Relaxed structures from a DFT study of the aqueous cleavage of the Si-N bond of Si(OH)3-NHSiF3 (a cluster model of silicon nitride) by HF2⁻; 3 further explicit waters

They can include metastable forms and fragments. Learned potentials proposed many of the starting structures.

The reactants' complex (5 F, 11 H, 1 N, 6 O and 2 Si atoms, charge -1, singlet), relaxed in B3LYP-D4 in a continuum of water:
25
pbc="F F F"
O 0.783 0.381 -0.925
Si -0.118 1.074 0.262
O -0.976 -0.043 1.087
O -1.065 2.261 -0.325
N 0.961 1.77 1.422
Si 1.235 1.245 2.982
F -0.003 1.401 3.975
F 1.627 -0.296 3.093
F 2.427 2.065 3.647
F -1.42 -2.59 -2.05
F -0.655 -0.564 -2.876
O 2.215 -1.841 -0.021
O -2.274 1.538 -2.627
O -0.423 -2.59 0.525
H -1.083 -1.677 -2.437
H -0.798 -1.012 0.909
H -1.566 2.064 -1.164
H 1.498 2.588 1.126
H -1.757 0.716 -2.811
H 2.695 -1.585 0.781
H 1.836 -1.001 -0.366
H -3.186 1.24 -2.492
H 0.293 0.022 -1.716
H -0.792 -2.685 -0.378
H 0.546 -2.48 0.382

The products' complex (5 F, 11 H, 1 N, 6 O and 2 Si atoms, charge -1, singlet), relaxed in B3LYP-D4 in a continuum of water:
25
pbc="F F F"
O 2.085 1.994 0.51
Si 0.894 1.815 -0.581
O -0.596 1.743 0.036
O 1.208 0.565 -1.579
N -1.175 -0.903 -1.927
Si -2.438 0.171 -2.159
F -3.482 -0.332 -3.257
F -3.266 0.434 -0.828
F -1.985 1.597 -2.707
F 0.959 3.164 -1.464
F -0.914 0.339 2.084
O -0.773 -1.931 0.722
O 2.042 -2.017 0.961
O 1.617 0.238 2.497
H 2.045 1.389 1.298
H -0.766 1.185 0.871
H 0.421 0.013 -1.818
H -1.059 -1.324 -0.982
H 2.007 -1.256 1.587
H -0.895 -1.108 1.26
H 0.197 -2.082 0.757
H 2.379 -2.758 1.486
H -1.003 -1.596 -2.657
H 0.614 0.27 2.475
H 1.885 0.391 3.415

An intermediate (5 F, 11 H, 1 N, 6 O and 2 Si atoms, charge -1, singlet), relaxed in B3LYP-D4 in a continuum of water:
25
pbc="F F F"
O 1.345 1.065 -1.627
Si -0.187 1.202 -0.946
O 0.592 1.556 0.645
O -0.939 2.686 -0.834
N -0.947 -0.258 -0.349
Si -1.853 -1.302 -1.276
F -3.217 -0.733 -1.884
F -2.319 -2.54 -0.373
F -1.114 -1.984 -2.519
F -0.939 0.883 -2.491
F -0.795 1.76 2.552
O 2.451 -1.432 -0.913
O -0.429 -0.849 2.669
O 2.122 -0.404 1.645
H 1.324 0.961 -2.591
H -0.076 1.701 1.524
H -1.547 2.871 -1.563
H -0.802 -0.534 0.626
H 1.265 0.885 0.956
H 1.786 -2.09 -1.167
H 2.091 -0.576 -1.236
H -0.733 -1.285 3.478
H -0.642 0.114 2.775
H 1.311 -0.76 2.073
H 2.252 -0.936 0.826

An intermediate (5 F, 11 H, 1 N, 6 O and 2 Si atoms, charge -1, singlet), relaxed in B3LYP-D4 in a continuum of water:
25
pbc="F F F"
O 0.349 2.22 0.003
Si -1.127 1.421 -0.206
O -1.288 1.071 1.493
O -2.518 2.36 -0.211
N -1.107 -0.291 -0.597
Si -0.917 -0.896 -2.136
F -0.898 -2.5 -2.06
F 0.426 -0.542 -2.926
F -2.088 -0.599 -3.186
F -0.981 1.671 -1.974
F 0.146 -2.566 1.412
O 2.385 0.512 0.921
O 2.072 -1.919 -0.434
O 0.493 -0.527 2.555
H 0.693 2.596 -0.821
H -1.432 1.852 2.045
H -2.719 2.744 -1.077
H -1.134 -0.969 0.164
H 0.291 -1.639 1.967
H 2.349 -0.284 0.342
H 1.721 1.135 0.546
H 2.83 -2.514 -0.33
H 1.39 -2.267 0.181
H -0.237 0.087 2.224
H 1.301 -0.156 2.105

An intermediate (5 F, 11 H, 1 N, 6 O and 2 Si atoms, charge -1, singlet), relaxed in B3LYP-D4 in a continuum of water:
25
pbc="F F F"
O 0.19 -0.191 2.56
Si 1.228 -0.329 1.27
O 2.072 1.009 0.718
O 1.122 -1.633 0.276
N -0.348 0.58 0.208
Si -0.441 2.282 0.34
F -0.013 2.842 1.758
F -1.941 2.779 0.149
F 0.405 3.022 -0.774
F 2.5 -0.941 2.184
F 0.161 -0.907 -2.039
O -2.305 -1.72 -1.934
O 2.331 0.66 -2.23
O -2.766 -0.887 0.634
H 0.564 -0.494 3.401
H 2.969 1.106 1.074
H 0.736 -1.486 -0.627
H -1.23 0.106 0.507
H 2.384 0.891 -1.284
H -2.319 -2.676 -2.087
H -1.349 -1.45 -2.029
H 1.541 0.07 -2.272
H -0.215 0.268 -0.78
H -2.618 -1.625 1.245
H -2.659 -1.277 -0.271
